Relaxed surfaces of Na2Ni3O7 (P-1)

Miller indices refer to the conventional cell with roughly a = 7.4 Å, b = 7.4 Å, c = 6.5 Å, alpha = 77.9°, beta = 121.4°, gamma = 120.0°. A slab's termination, or an adsorbate's site, needn't be the most stable one. Unless it was free, the lattice is the bulk crystal's, which may come from another functional.

A (001) slab (8 Na, 12 Ni and 28 O atoms), relaxed in r2SCAN+U:
48
Lattice="7.3426 0 0 -3.6722 6.4122 0 0 0 25.844" pbc="T T F"
Na -1.166 5.678 7.646
Na 1.224 2.982 8.187
O 0.626 1.217 9.134
O 0.004 4.412 9.122
O 3.289 0.599 9.211
O 5.447 2.382 9.212
O 3.017 3.359 9.174
O 2.243 6.01 9.225
O -2.473 5.128 9.257
Ni 1.727 0.262 10.198
Ni 6.47 1.162 10.173
Ni 3.824 2.093 10.184
Ni -1.399 3.902 10.184
Ni 3.294 4.819 10.203
Ni 0.691 5.741 10.192
O 4.893 0.854 11.156
O 2.362 1.662 11.199
O -0.506 2.644 11.175
O 4.34 3.596 11.162
O 1.778 4.693 11.203
O -0.875 5.41 11.16
O -3.496 6.377 11.192
Na 1.206 3.051 12.621
Na 5.206 2.412 12.868
Na 2.12 0.127 12.976
Na 2.448 5.901 13.223
O 4.964 0.878 14.645
O 1.876 4.259 14.641
O 2.433 1.686 14.688
O -0.192 2.574 14.652
O 4.529 3.542 14.684
O -0.686 5.356 14.682
O -3.183 6.308 14.669
Ni 5.599 2.277 15.646
Ni 0.36 4.132 15.641
Ni 3.502 0.446 15.66
Ni 0.855 1.377 15.671
Ni 2.963 3.21 15.652
Ni -2.29 5.05 15.66
O 1.879 0.157 16.632
O 4.037 1.941 16.633
O 1.411 2.942 16.619
O -1.215 3.823 16.587
O -0.643 1.322 16.71
O 3.65 4.54 16.722
O 0.637 5.592 16.67
Na 2.43 5.97 17.657
Na 4.82 3.274 18.198

A (-212) slab (16 Na, 24 Ni and 56 O atoms), relaxed in r2SCAN+U:
96
Lattice="6.9032 0 0 -0.7287 12.7244 0 0 0 26.3692" pbc="T T F"
Na 3.276 2.547 7.384
O 1.135 1.866 7.53
O 5.446 1.249 7.653
Ni 6.579 2.694 7.89
O 5.017 3.868 8.037
O 0.545 4.357 8.019
O 4.612 6.58 8.187
Ni 6.013 5.426 8.344
O 0.031 6.982 8.586
Na 2.421 6.131 8.657
Ni 5.466 8.063 8.677
O -0.552 9.691 8.702
Na 1.946 0.06 8.766
O 3.972 9.219 8.842
Ni 5.009 10.777 9.097
O 3.536 11.961 9.228
O 5.963 12.295 9.313
Ni 5.297 0.775 9.404
O 3.798 1.917 9.642
O 6.269 2.349 9.645
Ni 4.776 3.519 9.862
O 3.254 4.484 10.128
O 5.895 4.941 10.054
Na 1.043 3.797 10.177
Na 0.765 8.631 10.178
O 5.345 7.987 10.458
O 2.723 7.433 10.555
Ni 3.793 8.895 10.669
O 2.303 10.075 10.926
O 4.783 10.51 10.873
O 2.632 0.076 11.133
Ni 3.293 11.645 11.095
O 5.055 0.463 11.307
Ni 3.574 1.581 11.498
O 4.605 3.189 11.679
Na -0.208 12.344 11.657
O 2.128 2.704 11.794
Na 6.238 6.349 11.783
Ni 3.162 4.323 11.953
O 1.667 5.414 12.154
O 4.076 5.854 12.303
Ni 2.649 6.997 12.328
O 3.617 8.566 12.502
O 1.137 8.122 12.556
Ni 2.125 9.736 12.758
O 3.263 11.172 12.865
O 0.603 10.691 13.047
Na 5.276 9.979 13.107
O 3.498 1.411 13.323
Na 5.728 2.123 13.262
O 0.838 0.931 13.504
Ni 1.975 2.366 13.611
O 2.963 3.98 13.813
O 0.484 3.536 13.867
Ni 1.452 5.105 14.041
O 0.025 6.248 14.066
O 2.434 6.688 14.215
Ni 0.939 7.78 14.416
Na 4.766 5.754 14.586
O 1.973 9.398 14.575
O -0.505 8.913 14.69
Na 3.58 12.482 14.712
Ni 0.527 10.522 14.871
O 5.95 11.64 15.063
O 1.469 12.026 15.236
Ni 0.808 0.457 15.274
O 1.798 2.027 15.443
O 6.221 1.592 15.496
Ni 0.308 3.207 15.7
O 1.378 4.67 15.815
O 5.659 4.115 15.911
Na 3.336 3.471 16.191
O 0.847 7.618 16.241
Na 3.058 8.305 16.192
O 5.109 7.161 16.315
Ni 6.228 8.583 16.507
O 4.735 9.753 16.724
O 0.303 10.185 16.727
Ni 5.707 11.328 16.965
O 0.565 0.141 17.141
O 4.313 12.532 17.056
Ni 5.995 1.326 17.273
O 0.128 2.883 17.528
Na 2.155 12.043 17.603
O 4.653 2.412 17.667
Ni 5.538 4.04 17.693
Na 1.68 5.971 17.712
O 4.07 5.12 17.783
Ni 4.991 6.676 18.026
O 6.392 5.522 18.182
O 5.987 8.235 18.332
O 3.556 7.746 18.35
Ni 4.425 9.408 18.479
O 5.558 10.853 18.717
O 2.966 10.236 18.839
Na 0.825 9.555 18.985

A (2-10) slab (16 Na, 24 Ni and 56 O atoms), relaxed in r2SCAN+U:
96
Lattice="6.3461 0 0 0.9009 12.7133 0 0 0 27.5955" pbc="T T F"
Na 3.496 8.632 7.393
O 5.402 7.151 7.479
O 5.239 9.827 7.94
O 1.316 9.213 7.981
O 1.328 10.522 8.429
O 5.476 12.441 8.372
Ni 5.955 5.75 8.47
Na 3.2 12.289 8.541
Ni 0.402 2.583 8.604
O 4.965 2.471 8.707
Ni 5.999 8.37 8.709
O 0.487 0.856 8.791
O 4.464 5.022 8.968
O 0.685 6.912 9.233
Ni 5.909 10.899 9.199
O 0.374 4.263 9.31
Na 2.897 6.453 9.452
O 4.44 8.069 9.642
Ni 5.193 0.854 9.654
Ni 5.055 3.741 10.118
O 6.377 9.383 10.226
O 4.297 10.789 10.154
O 3.509 0.777 10.577
O 6.476 12.033 10.623
Na 1.967 10.445 10.726
O 3.423 3.506 10.987
O 5.586 2.152 11.081
Ni 4.77 9.165 11.067
Na 1.199 3.371 11.344
Na 0.656 6.519 11.526
O 5.416 4.796 11.6
O 3.092 6.229 11.624
Ni 4.798 11.943 11.553
Ni 3.906 1.933 11.965
O 3.142 8.964 11.966
O 5.26 7.758 12.113
O 3.139 11.652 12.304
Ni 3.759 4.713 12.389
O 5.189 10.392 12.498
Na 0.533 0.412 12.57
O 4.497 0.428 12.79
O 2.243 1.901 12.755
Ni 3.648 7.435 12.882
O 2.105 4.489 13.287
O 4.243 3.131 13.363
Ni 3.55 10.226 13.371
Na 6.394 8.873 13.726
O 4.169 5.883 13.796
O 1.986 7.25 13.8
Na 6.107 4.26 13.869
Ni 2.605 2.906 14.224
O 1.911 10.002 14.233
O 4.05 8.644 14.308
Ni 2.506 5.698 14.714
O 3.912 11.232 14.841
O 1.657 12.704 14.805
Na 4.72 0.007 15.025
O 0.966 2.74 15.098
Ni 2.396 8.42 15.206
O 3.015 1.481 15.292
O 0.895 5.374 15.483
O 3.013 4.169 15.63
Ni 2.248 11.2 15.63
Ni 1.357 1.189 16.042
O 3.063 6.903 15.971
O 0.739 8.336 15.995
Na 5.498 6.613 16.07
Na 4.956 9.761 16.251
Ni 1.385 3.967 16.529
O 6.914 10.981 16.514
O 2.731 9.627 16.609
Na 4.188 2.688 16.869
O 6.025 1.099 16.973
O 2.646 12.356 17.018
O 1.858 2.344 17.441
O 6.124 3.75 17.369
Ni 1.099 9.391 17.477
Ni 0.961 12.279 17.941
O 1.715 5.064 17.954
Na 3.257 6.68 18.144
O 5.78 8.87 18.285
Ni 0.245 2.233 18.397
O 5.47 6.22 18.363
O 1.691 8.111 18.628
O 5.667 12.276 18.805
Ni 6.502 4.763 18.886
O 1.189 10.661 18.889
Ni 5.753 10.549 18.991
Na 2.955 0.843 19.055
Ni 6.545 7.383 19.126
O 0.678 0.691 19.224
O 4.827 2.61 19.166
O 4.838 3.919 19.614
O 0.916 3.306 19.655
O 0.753 5.981 20.117
Na 2.659 4.501 20.202

A (120) slab (20 Na, 30 Ni and 70 O atoms), relaxed in r2SCAN+U:
120
Lattice="6.3461 0 0 -2.5017 17.3719 0 0 0 26.7161" pbc="T T F"
O -1.155 13.915 7.704
Na 1.4 0.877 7.876
O 1.006 10.878 7.874
Na 3.336 10.86 8.039
O 4.291 3.701 8.2
O 3.184 6.17 8.309
O 2.098 8.636 8.317
O -2.101 16.244 8.266
O 5.596 1.271 8.367
Na 0.677 12.961 8.702
Ni 3.971 14.459 8.714
Ni 4.025 1.992 8.825
Ni 2.817 4.486 8.816
Ni 1.658 6.984 8.835
Ni 0.521 9.516 8.757
Ni 2.686 16.928 8.818
O 3.48 0.285 8.889
O 0.004 7.718 9.218
O -1.204 10.089 9.179
O 3.451 12.768 9.239
O 2.321 2.712 9.252
O 1.167 5.226 9.26
O 2.246 15.161 9.26
Na 4.111 7.998 9.411
Na 5.549 4.444 9.863
Na -0.541 16.671 10.328
O 4.405 2.409 10.525
O 0.756 9.687 10.544
O -1.929 14.648 10.485
O 3.252 17.021 10.499
O 3.209 4.688 10.595
O 2.011 7.182 10.626
O -0.595 12.225 10.577
Ni -0.91 10.462 10.952
Ni 4.064 12.882 10.95
Ni 2.738 15.37 11.042
Ni 2.753 2.904 11.071
Ni 1.552 5.441 11.111
Ni 0.338 7.913 11.067
O -0.088 6.167 11.398
O 5.04 8.655 11.509
O 3.785 11.128 11.479
O 2.197 1.266 11.625
O 1.085 3.694 11.586
O 2.419 13.586 11.554
O 1.107 15.894 11.637
Na -0.182 1.492 11.658
Na 0.198 13.793 12.032
Na 1.837 10.382 12.328
Na 4.556 5.373 12.718
O 2.144 5.528 12.828
O 0.741 8.335 12.796
O -0.475 10.666 12.814
O -1.799 13.151 12.825
O 3.228 15.631 12.816
O 3.208 3.125 12.874
O 4.427 0.714 13.014
Ni -0.905 8.891 13.318
Ni 2.764 1.38 13.365
Ni 1.539 3.898 13.398
Ni 4.215 11.409 13.351
Ni 2.905 13.833 13.364
Ni 1.572 16.328 13.352
O 2.553 12.076 13.702
O 3.771 9.664 13.842
O 1.108 2.124 13.902
O -0.108 4.455 13.92
O 4.836 7.262 13.888
O 1.25 14.531 13.901
O -0.069 17.011 13.891
Na 2.424 7.416 13.998
Na 5.142 2.407 14.388
Na -2.067 16.368 14.684
O -0.451 9.096 15.13
Na 0.816 11.297 15.058
O -1.564 11.524 15.091
O 3.371 14.267 15.079
O 3.195 1.662 15.237
O 1.94 4.134 15.207
O 2.058 16.575 15.162
O 0.722 6.623 15.318
Ni 0.295 4.876 15.649
Ni -0.919 7.349 15.605
Ni 4.227 9.885 15.645
Ni 1.739 14.792 15.674
Ni 1.543 2.327 15.764
Ni 0.414 17.279 15.766
O 1.229 0.565 16.139
O 4.968 5.608 16.09
O 3.771 8.102 16.121
O -0.123 3.102 16.172
O 2.574 10.381 16.191
O 1.225 13.14 16.217
O 0.061 15.514 16.231
Na -1.327 13.491 16.388
Na 1.431 8.345 16.853
Na 2.868 4.791 17.305
O 3.528 0.022 17.477
O 1.837 2.701 17.537
O 0.63 5.071 17.498
O -0.534 7.564 17.456
O 4.659 10.078 17.464
O 2.232 15.001 17.456
O 3.499 12.504 17.827
Ni 5.322 5.806 17.881
Ni 4.163 8.304 17.9
Ni 2.954 10.797 17.891
Ni 1.792 13.233 17.898
Ni 0.113 3.273 17.959
Ni 0.507 15.703 18.002
Na 3.8 17.201 18.014
O 1.383 11.518 18.349
O 4.882 4.153 18.399
O 3.795 6.619 18.407
O 0.232 13.917 18.45
O 2.689 9.089 18.517
Na 3.644 1.93 18.678
O 5.973 1.912 18.843
Na -0.767 11.913 18.84
O -0.713 16.247 19.012

A (120) slab (20 Na, 30 Ni and 70 O atoms), relaxed in r2SCAN+U:
120
Lattice="6.3461 0 0 -2.5017 17.3719 0 0 0 26.7161" pbc="T T F"
O -1.101 13.932 7.761
Na 1.399 0.883 7.881
O 1.001 10.894 7.893
Na 3.328 10.845 8.057
O 4.291 3.699 8.196
O 3.18 6.171 8.298
O 2.097 8.644 8.32
O -2.102 16.244 8.267
O 5.595 1.27 8.368
Ni 3.98 14.462 8.72
Ni 4.023 1.996 8.823
Ni 2.814 4.489 8.81
Ni 1.657 6.986 8.832
Ni 0.518 9.52 8.76
Na 0.747 12.983 8.754
Ni 2.682 16.93 8.818
O 3.48 0.283 8.888
O 2.32 2.712 9.25
O 0.004 7.722 9.22
O -1.207 10.085 9.185
O 3.452 12.772 9.239
O 1.167 5.229 9.26
O 2.248 15.158 9.258
Na 4.11 7.989 9.417
Na 5.548 4.446 9.86
Na -0.539 16.672 10.327
O 4.404 2.407 10.522
O 0.757 9.691 10.546
O -1.926 14.648 10.487
O 3.251 17.02 10.499
O 3.21 4.687 10.597
O 2.012 7.184 10.631
O -0.595 12.225 10.58
Ni -0.909 10.462 10.956
Ni 4.065 12.882 10.953
Ni 2.738 15.369 11.041
Ni 2.752 2.905 11.069
Ni 1.554 5.443 11.111
Ni 0.34 7.914 11.068
O -0.088 6.169 11.397
O 5.041 8.657 11.511
O 3.784 11.129 11.479
O 2.195 1.265 11.624
O 1.084 3.694 11.584
O 2.419 13.585 11.554
O 1.106 15.892 11.637
Na -0.182 1.496 11.655
Na 0.2 13.788 12.041
Na 1.842 10.374 12.334
Na 4.555 5.377 12.714
O 2.142 5.527 12.829
O 0.742 8.334 12.798
O -0.474 10.668 12.816
O -1.8 13.152 12.823
O 3.227 15.631 12.814
O 3.208 3.123 12.872
O 4.426 0.713 13.011
Ni -0.904 8.892 13.32
Ni 2.763 1.38 13.362
Ni 1.537 3.898 13.396
Ni 4.216 11.409 13.354
Ni 2.905 13.834 13.364
Ni 1.573 16.328 13.352
O 2.553 12.077 13.705
O 3.772 9.666 13.844
O 1.107 2.122 13.9
O -0.108 4.455 13.918
O 4.837 7.263 13.887
O 1.25 14.531 13.902
O -0.069 17.009 13.893
Na 2.425 7.413 14.002
Na 5.138 2.416 14.382
Na -2.068 16.374 14.675
O -0.451 9.096 15.132
Na 0.816 11.294 15.061
O -1.562 11.524 15.092
O 3.372 14.27 15.079
O 3.195 1.66 15.237
O 1.939 4.133 15.205
O 2.059 16.576 15.162
O 0.721 6.621 15.319
Ni 0.293 4.876 15.648
Ni -0.92 7.347 15.605
Ni 4.228 9.884 15.647
Ni 1.74 14.793 15.675
Ni 1.543 2.328 15.76
Ni 0.412 17.28 15.763
O 1.228 0.564 16.136
O 4.967 5.606 16.085
O 3.769 8.102 16.119
O -0.124 3.098 16.17
O 2.576 10.383 16.194
O 1.227 13.142 16.217
O 0.058 15.513 16.229
Na -1.329 13.49 16.389
Na 1.431 8.344 16.856
Na 2.869 4.8 17.299
O 3.528 0.017 17.477
O 1.841 2.705 17.531
O 0.63 5.067 17.496
O -0.534 7.56 17.457
O 4.659 10.077 17.466
O 2.23 15.004 17.458
O 3.5 12.506 17.828
Ni 5.323 5.804 17.884
Ni 4.165 8.301 17.906
Ni 2.956 10.794 17.893
Ni 1.795 13.232 17.898
Ni 0.115 3.27 17.956
Ni 0.497 15.699 17.996
Na 3.73 17.178 17.962
O 1.384 11.519 18.348
O 4.883 4.146 18.396
O 3.8 6.618 18.418
O 0.233 13.917 18.449
O 2.688 9.091 18.52
Na 3.651 1.944 18.659
O 5.979 1.896 18.824
Na -0.766 11.907 18.835
O -0.768 16.23 18.955

A (-313) slab (24 Na, 36 Ni and 84 O atoms), relaxed in r2SCAN+U:
144
Lattice="6.9032 0 0 -3.3373 19.1565 0 0 0 25.4824" pbc="T T F"
Na 0.71 9.069 7.481
Na 2.111 0.247 7.553
O 5.976 5.085 7.615
O -1.477 8.566 7.69
O 1.997 13.265 7.72
O 6.255 2.587 7.784
O 3.782 16.387 7.761
Na 1.121 4.11 7.87
O 4.818 11.04 7.869
O 3.407 19.072 7.926
Ni 5.338 1.099 8.035
O 3.829 2.198 7.965
Ni 4.88 3.841 7.973
O 3.354 4.852 8.013
O 2.845 7.905 7.975
Ni 3.958 9.377 7.981
O 2.388 10.548 7.955
Ni 3.388 12.135 8.037
Ni 2.876 14.787 7.993
O 1.397 15.962 8.006
Ni 2.447 17.522 8.021
O 0.963 18.68 8.009
O 4.332 13.694 8.052
Na -0.188 12.878 8.25
Na -0.76 6.841 9.076
Na -1.827 15.563 9.408
O 2.64 0.636 9.76
Ni 3.564 2.192 9.844
O 4.604 3.781 9.769
Ni 3.167 4.975 9.818
O 1.692 6.103 9.826
Ni 2.684 7.692 9.778
O 1.173 8.845 9.825
O 3.642 9.289 9.77
Ni 2.146 10.468 9.812
O 3.266 11.905 9.8
O 2.769 14.969 9.77
O 2.216 17.526 9.84
O 5.067 1.065 9.875
O 2.119 3.342 9.901
O 4.091 6.535 9.943
O 0.627 11.463 9.936
O 0.137 14.442 9.946
Ni 1.218 15.898 9.861
O -0.275 17.094 9.947
Ni 0.708 18.656 9.897
Na -1.581 10.794 10.083
Na 0.534 0.264 10.324
Na 3.63 13.533 11.32
Na 5.745 2.986 11.51
O 0.036 7.218 11.558
O 3.487 2.342 11.665
O 2.937 4.923 11.704
Ni 1.443 6.074 11.745
O 2.436 7.662 11.698
Ni 0.947 8.776 11.708
O 1.977 10.405 11.652
O 1.033 15.835 11.722
O 0.674 18.471 11.715
Ni 1.945 3.305 11.77
O 0.459 4.5 11.843
O -0.5 9.945 11.832
Ni 0.54 11.565 11.764
O -0.948 12.686 11.809
Ni 0.051 14.266 11.763
O -1.454 15.42 11.83
Ni -0.463 17.034 11.809
O 0.839 1.846 11.913
O 1.467 13.122 11.898
O -1.982 18.025 11.946
Na 2.674 17.345 12.136
Na 4.84 6.831 12.172
Na 4.284 0.929 13.311
Na 3.113 9.572 13.346
O 0.866 8.891 13.536
O 1.762 3.26 13.64
O 1.382 5.914 13.569
O 4.32 13.794 13.584
Ni 0.778 1.686 13.737
Ni 0.276 4.455 13.713
Ni -0.654 9.882 13.673
O 0.338 11.497 13.652
Ni -1.167 12.651 13.719
O -0.168 14.231 13.674
Ni -1.656 15.352 13.719
O -0.616 16.972 13.65
O 6.689 0.098 13.784
O 6.187 2.837 13.779
O 5.638 5.418 13.817
O 5.113 8.445 13.767
O 4.754 11.082 13.761
O 3.81 16.512 13.83
Ni -2.064 18.141 13.774
O 2.185 0.542 13.924
Na 3.38 4.774 13.973
Na 2.157 13.383 14.163
Na 1.687 7.496 15.159
Na 0.464 16.123 15.4
O 5.033 1.225 15.54
O -0.841 9.822 15.536
O -1.254 12.474 15.536
O -1.744 15.453 15.546
O 0.102 4.418 15.581
Ni 5.56 5.568 15.639
O 4.058 6.695 15.608
Ni 5.079 8.261 15.585
O 3.571 9.39 15.642
Ni 4.569 11.019 15.621
Ni 6.44 0.068 15.705
O 0.529 1.657 15.656
Ni 5.957 2.785 15.664
O 4.52 3.979 15.713
O -0.419 7.124 15.723
O 3.018 11.947 15.712
O 2.521 15.012 15.683
Ni 3.641 16.448 15.67
O 2.145 17.627 15.712
O -2.289 18.071 15.657
Na 0.711 11.353 16.074
Na 2.981 0.919 16.406
Na -0.929 14.039 17.232
Ni 3.786 6.661 17.447
O 1.455 13.222 17.43
Ni 2.399 14.781 17.445
O 5.771 2.908 17.469
Ni 4.244 3.919 17.509
O 5.295 5.562 17.517
O 4.824 8.236 17.473
Ni 3.34 9.394 17.461
O 4.39 10.955 17.476
Ni 2.911 12.129 17.489
O 3.399 16.368 17.527
Ni 1.829 17.54 17.502
O 2.941 19.011 17.508
Na 1.1 3.65 17.612
O 2.38 7.844 17.556
O 0.969 15.877 17.614
O 2.869 5.173 17.698
O 2.004 10.529 17.721
O 3.79 13.651 17.762
O 0.361 18.351 17.792
O 3.149 2.674 17.867
Na 0.11 7.513 17.93
Na -1.827 17.848 18.001

A (3-20) slab (20 Na, 30 Ni and 70 O atoms), relaxed in r2SCAN+U:
120
Lattice="6.3461 0 0 3.2111 19.2317 0 0 0 28.1216" pbc="T T F"
Na 5.636 18.92 7.307
O 7.734 18.808 7.671
O 3.702 17.991 7.887
Ni 8.347 17.238 8.323
O 0.501 0.12 8.383
O 4.935 2.198 8.531
O 8.761 15.523 8.787
O 6.681 16.78 9.009
Ni 5.134 0.471 9.108
Na 4.407 16.349 9.448
O 7.655 10.581 9.586
Na 3.082 12.103 9.742
O 5.531 12.119 9.725
Ni 7.269 15.153 9.753
O 8.657 18.063 9.936
O 3.409 0.278 9.956
Na 1.497 1.682 10.044
Ni 5.028 3.035 10.073
Ni 6.132 10.509 10.354
O 7.692 13.53 10.452
O 5.584 14.766 10.53
O 5.607 1.392 10.728
Ni 6.996 17.783 10.663
O 3.322 2.873 10.822
O 6.436 8.764 10.984
O 4.406 10.115 11.145
Ni 6.043 13.105 11.168
O 5.366 17.316 11.31
O 7.525 16.167 11.365
Ni 3.841 1.155 11.532
O 5.372 4.027 11.537
Na 2.14 9.592 11.46
O 3.155 5.496 11.809
Na 7.142 5.653 11.869
Ni 4.952 8.488 11.903
O 6.466 11.419 11.892
Na 3.687 18.703 11.896
O 4.344 12.774 12.046
Ni 5.893 15.765 12.14
O 7.566 18.746 12.1
O 2.172 1.012 12.24
Ni 3.713 3.855 12.357
Na 8.685 14.461 12.357
O 5.355 6.855 12.597
O 3.251 8.095 12.669
Ni 4.777 11.093 12.731
O 6.422 14.058 12.784
O 4.27 15.411 12.932
O 4.185 2.109 13.08
O 2.065 3.492 13.216
Ni 3.702 6.425 13.289
O 3.145 10.634 13.409
O 5.257 9.443 13.455
Na 6.141 3.133 13.577
Ni 4.765 13.695 13.62
O 6.256 16.541 13.752
Ni 2.548 1.765 13.866
O 4.142 4.73 13.944
Na 7.78 12.021 13.926
O 3.995 17.995 13.971
O 2.013 6.103 14.177
O 5.371 12.07 14.151
Na 7.932 18.044 14.195
Ni 3.607 9.069 14.256
O 3.11 13.524 14.369
Na 6.36 7.701 14.544
Ni 4.601 16.37 14.501
O 3.009 0.199 14.713
O 0.898 1.39 14.666
Ni 2.452 4.409 14.833
O 4.09 7.342 14.906
O 1.97 8.724 15.041
O 5.095 14.654 15.189
O 2.943 16.007 15.338
Ni 4.589 18.973 15.39
O 2.904 2.739 15.453
O 0.799 3.979 15.524
Ni 2.442 6.978 15.765
Na 7.026 15.605 15.764
O 3.982 9.821 15.881
O 8.145 11.319 16.022
Ni 3.473 14.3 15.982
O 5.022 17.292 16.075
Ni 1.203 2.345 16.218
Na 5.678 11.362 16.225
O 9.246 18.646 16.229
Na 5.358 5.181 16.252
O 2.999 5.338 16.313
O 7.128 6.806 16.584
Ni 2.313 9.679 16.589
Na 4.014 1.242 16.661
O 4 12.75 16.812
O 8.187 13.898 16.757
O 1.749 0.719 16.976
Ni 3.322 16.96 16.953
O 6.065 2.069 17.137
O 2.833 7.96 17.3
O 6.893 9.441 17.393
Ni 2.369 12.282 17.459
O 3.782 15.3 17.592
O 8.019 16.535 17.67
Ni 6.369 0.324 17.767
Ni 7.473 7.798 18.049
Na 4.657 9.152 18.077
O 2.745 10.556 18.165
O 7.055 12.002 18.185
Ni 8.442 14.912 18.368
O 3.835 17.947 18.396
Na 6.283 17.963 18.38
O 4.845 0.253 18.535
Na 4.958 13.716 18.674
Ni 7.367 10.362 19.014
O 2.684 13.285 19.112
O 6.951 14.542 19.335
O 7.565 8.635 19.591
O 5.654 10.714 19.738
Ni 7.365 12.827 19.799
O 5.663 12.074 20.234
O 7.978 11.257 20.451
Na 3.73 11.146 20.815

A (-312) slab (20 Na, 30 Ni and 70 O atoms), relaxed in r2SCAN+U:
120
Lattice="8.0965 0 0 -2.3904 13.6966 0 0 0 25.7008" pbc="T T F"
O 6.442 5.925 7.234
O 3.981 3.374 7.448
Na 4.332 1.166 7.547
Na 2.84 6.974 7.509
O 2.166 1.616 7.741
O 4.097 11.433 7.749
O 0.305 7.479 7.833
O -2.072 13.345 7.859
O 2.289 9.327 8.024
Ni 6.584 7.237 8.249
Ni 0.513 1.396 8.315
Ni 2.483 3.36 8.263
Ni 2.368 11.121 8.327
Ni 4.316 13.096 8.323
Na 5.985 4.021 8.406
Ni 0.496 9.173 8.385
O 0.617 10.977 8.408
O 6.75 1.257 8.679
O 0.612 3.224 8.705
O 4.776 7.23 8.724
O -1.335 9.104 8.739
O 2.459 12.975 8.707
O 2.546 5.125 8.791
Na 4.554 9.542 8.852
Na -0.77 12.232 9.536
Na 0.872 6.436 9.748
O 2.758 3.05 10.033
O 2.844 10.956 10.043
O 0.776 1.126 10.105
O 6.778 6.973 10.071
O 0.627 8.76 10.116
O 4.571 12.896 10.107
O 4.821 4.981 10.196
Ni 0.92 2.934 10.545
Ni 3.032 4.832 10.518
Ni 4.977 6.787 10.485
Ni 2.729 12.69 10.547
Ni 7.065 1.02 10.561
Ni -1.137 8.801 10.566
O 7.234 2.799 10.819
O 5.287 0.84 11.037
O 3.169 6.624 10.977
O 5.114 8.613 10.985
O 1.164 4.688 11.064
O -1.136 10.539 11.111
O 0.987 12.651 11.075
Na 3.099 1.263 11.318
Na 2.513 9.091 11.271
Na 5.964 4.081 12.066
Na 5.262 11.868 12.058
O 7.353 0.501 12.289
O 1.45 2.607 12.273
O 3.324 4.509 12.373
O 5.274 6.492 12.391
O -0.862 8.461 12.366
O 3.028 12.369 12.359
O 1.114 10.398 12.577
Ni 1.491 4.333 12.845
Ni 5.384 8.297 12.842
Ni 1.237 12.198 12.841
Ni 5.608 0.507 12.856
Ni 3.472 6.338 12.86
Ni -0.675 10.239 12.859
O 3.595 8.138 13.124
O 3.776 0.33 13.328
O 1.682 6.167 13.342
O 5.571 10.075 13.335
O -0.564 12.044 13.31
O 5.65 2.232 13.428
O -0.253 4.338 13.412
Na 1.136 0.759 13.635
Na -0.552 6.668 13.642
Na 4.001 3.576 14.383
Na 2.197 9.445 14.43
O 5.936 0.151 14.637
O 3.722 5.885 14.626
O 5.846 7.997 14.59
O 1.813 4 14.664
O -0.405 9.923 14.715
O 1.54 11.912 14.724
O -0.134 2.04 14.882
Ni 0.035 3.82 15.14
Ni 5.847 9.735 15.135
Ni 4.068 0.008 15.183
Ni 6.18 1.905 15.156
Ni 1.98 5.846 15.154
Ni -0.268 11.749 15.216
O -0.111 13.555 15.505
O 6.324 3.714 15.596
O 0.139 5.639 15.594
O 4.083 9.776 15.585
O 6.028 11.563 15.629
O 4.342 1.789 15.668
O 1.865 7.58 15.658
Na 3.838 12.1 15.953
Na 5.48 6.304 16.165
Na 0.155 8.994 16.849
O 2.164 13.41 16.91
O 6.488 1.615 16.996
O 0.35 3.582 17.022
O 2.251 5.56 16.994
O 6.045 9.432 16.962
O -0.066 11.306 16.977
Na 1.115 0.818 17.295
O 4.093 7.559 17.292
Ni 4.213 9.363 17.315
Ni 4.617 1.479 17.437
Ni 6.587 3.443 17.385
Ni 0.393 5.44 17.378
Ni 2.341 7.415 17.374
Ni -1.875 11.299 17.452
O 2.42 9.209 17.676
O 6.782 5.191 17.842
O 4.405 11.057 17.868
O 4.934 3.223 17.96
O 0.612 7.103 17.952
Na 2.768 3.673 18.153
Na 1.869 11.561 18.192
O 3.119 1.465 18.253
O -1.732 12.611 18.467
